Relaxed surfaces of Zr2CoNi (Fm-3m)

Miller indices refer to the conventional cell with roughly a = 6.4 Å. A slab's termination, or an adsorbate's site, needn't be the most stable one. Unless it was free, the lattice is the bulk crystal's, which may come from another functional.

A (111) slab (6 Co, 6 Ni and 12 Zr atoms, net moment 1.5 μB), relaxed in r2SCAN:
24
Lattice="4.5311 0 0 0 7.848 0 0 0 26.0988" pbc="T T F"
Ni 0 2.637 7.985
Zr 2.266 1.276 8.382
Zr 0 5.242 8.434
Co 2.266 3.921 9.365
Co 0 7.832 9.447
Zr 2.266 6.532 10.238
Zr 0 2.607 10.324
Ni 2.266 1.296 10.973
Ni 0 5.232 10.988
Zr 2.266 3.942 12.147
Zr 0 7.826 12.145
Co 0 2.616 13.049
Co 2.266 6.54 13.049
Zr 2.266 1.29 13.952
Zr 0 5.254 13.954
Ni 0 0 15.111
Ni 2.266 3.936 15.126
Zr 0 2.625 15.775
Zr 2.266 6.548 15.861
Co 2.266 1.312 16.733
Co 0 5.249 16.652
Zr 2.266 3.956 17.716
Zr 0 7.838 17.665
Ni 0 2.595 18.114
